Relaxed crystal structures

Rb2NbHO3 (I4mm), relaxed in HSE06:
{"group": "I4mm", "cell": {"a": 3.984, "c": 14.804}, "sites": [["Rb", "2a", 0, 0, 0], ["Rb", "2a", 0, 0, 0.3046], ["Nb", "2a", 0, 0, 0.6472], ["O", "2a", 0, 0, 0.5248], ["O", "4b", 0, 0.5, 0.1623], ["H", "2a", 0, 0, 0.7935]]}

Rb3PdH3 (P4/mbm), relaxed in HSE06:
{"group": "P4/mbm", "cell": {"a": 8.011, "c": 5.383}, "sites": [["H", "2a", 0, 0, 0], ["Rb", "2b", 0, 0, 0.5], ["Rb", "4g", 0.3094, 0.8094, 0], ["Pd", "2c", 0, 0.5, 0.5], ["H", "4h", 0.1485, 0.6485, 0.5]]}

RbGaH2 (Cmcm), relaxed in HSE06:
{"group": "Cmcm", "cell": {"a": 5.723, "b": 12.386, "c": 4.618}, "sites": [["Rb", "4c", 0, 0.3512, 0.25], ["Ga", "4c", 0, 0.0464, 0.25], ["H", "8g", 0.2176, 0.1344, 0.25]]}

Rb2PdH4 (P42/mnm), relaxed in HSE06:
{"group": "P4_2/mnm", "cell": {"a": 5.894, "c": 8.658}, "sites": [["Pd", "2a", 0, 0, 0], ["Rb", "4d", 0, 0.5, 0.25], ["H", "4e", 0, 0, 0.1901], ["H", "4f", 0.1977, 0.1977, 0]]}

Rb2PdH2 (I4/mmm), relaxed in HSE06:
{"group": "I4/mmm", "cell": {"a": 4.345, "c": 12.899}, "sites": [["Pd", "2a", 0, 0, 0], ["Rb", "4e", 0, 0, 0.3643], ["H", "4e", 0, 0, 0.1316]]}

RbInH2 (Cmcm), relaxed in HSE06:
{"group": "Cmcm", "cell": {"a": 5.843, "b": 13.125, "c": 5.058}, "sites": [["Rb", "4c", 0, 0.3469, 0.25], ["In", "4c", 0, 0.0512, 0.25], ["H", "8g", 0.235, 0.1437, 0.25]]}

RbInH (R-3m), relaxed in HSE06:
{"group": "R-3m", "cell": {"a": 5.218, "c": 22.026}, "sites": [["Rb", "6c", 0, 0, 0.1006], ["In", "6c", 0, 0, 0.3237], ["H", "6c", 0, 0, 0.2361]]}

Rb2TlInH4 (Amm2), relaxed in r2SCAN:
{"group": "Amm2", "cell": {"a": 5.108, "b": 5.803, "c": 12.935}, "sites": [["In", "2a", 0, 0, 0.051], ["Rb", "2a", 0, 0, 0.3491], ["H", "4d", 0, 0.2379, 0.1433], ["Tl", "2b", 0.5, 0, 0.9504], ["Rb", "2b", 0.5, 0, 0.6488], ["H", "4e", 0.5, 0.238, 0.8523]]}

Rb2TlInH4 (Amm2), relaxed in HSE06:
{"group": "Amm2", "cell": {"a": 5.093, "b": 5.852, "c": 13.121}, "sites": [["In", "2a", 0, 0, 0.0506], ["Rb", "2a", 0, 0, 0.3461], ["H", "4d", 0, 0.2358, 0.1421], ["Tl", "2b", 0.5, 0, 0.9503], ["Rb", "2b", 0.5, 0, 0.6519], ["H", "4e", 0.5, 0.2359, 0.8535]]}

Rb2TlInH4 (C2/m), relaxed in r2SCAN:
{"group": "C2/m", "cell": {"a": 12.953, "b": 5.802, "c": 10.225, "beta": 89.95}, "sites": [["In", "4i", 0.0542, 0, 0.1206], ["Tl", "4i", 0.047, 0, 0.6297], ["Rb", "4i", 0.3506, 0, 0.1288], ["Rb", "4i", 0.3498, 0, 0.621], ["H", "8j", 0.1457, 0.2382, 0.1239], ["H", "8j", 0.1457, 0.2381, 0.6259]]}

RbGaH2 (Pnma), relaxed in HSE06:
{"group": "Pnma", "cell": {"a": 10.636, "b": 4.614, "c": 6.683}, "sites": [["Rb", "4c", 0.1743, 0.25, 0.0896], ["Ga", "4c", 0.024, 0.25, 0.5771], ["H", "4c", 0.176, 0.25, 0.6339], ["H", "4c", 0.9683, 0.25, 0.8077]]}

Rb2TlInH4 (Pmmn), relaxed in HSE06:
{"group": "Pmmn", "origin": 1, "cell": {"a": 5.094, "b": 5.849, "c": 13.101}, "sites": [["In", "2a", 0, 0, 0.8047], ["Rb", "2a", 0, 0, 0.1011], ["H", "4e", 0, 0.2359, 0.8965], ["Tl", "2b", 0, 0.5, 0.2958], ["Rb", "2b", 0, 0.5, 0.594], ["H", "4e", 0, 0.2635, 0.3921]]}

Rb2TlInH4 (Pmc21), relaxed in HSE06:
{"group": "Pmc2_1", "cell": {"a": 5.083, "b": 7, "c": 10.995}, "sites": [["In", "2a", 0, 0.3415, 0.026], ["H", "2a", 0, 0.4048, 0.1882], ["H", "2a", 0, 0.583, 0.9637], ["Rb", "2a", 0, 0.8454, 0.1731], ["Tl", "2b", 0.5, 0.1706, 0.9746], ["H", "2b", 0.5, 0.0993, 0.8094], ["H", "2b", 0.5, 0.9208, 0.0341], ["Rb", "2b", 0.5, 0.6614, 0.8254]]}
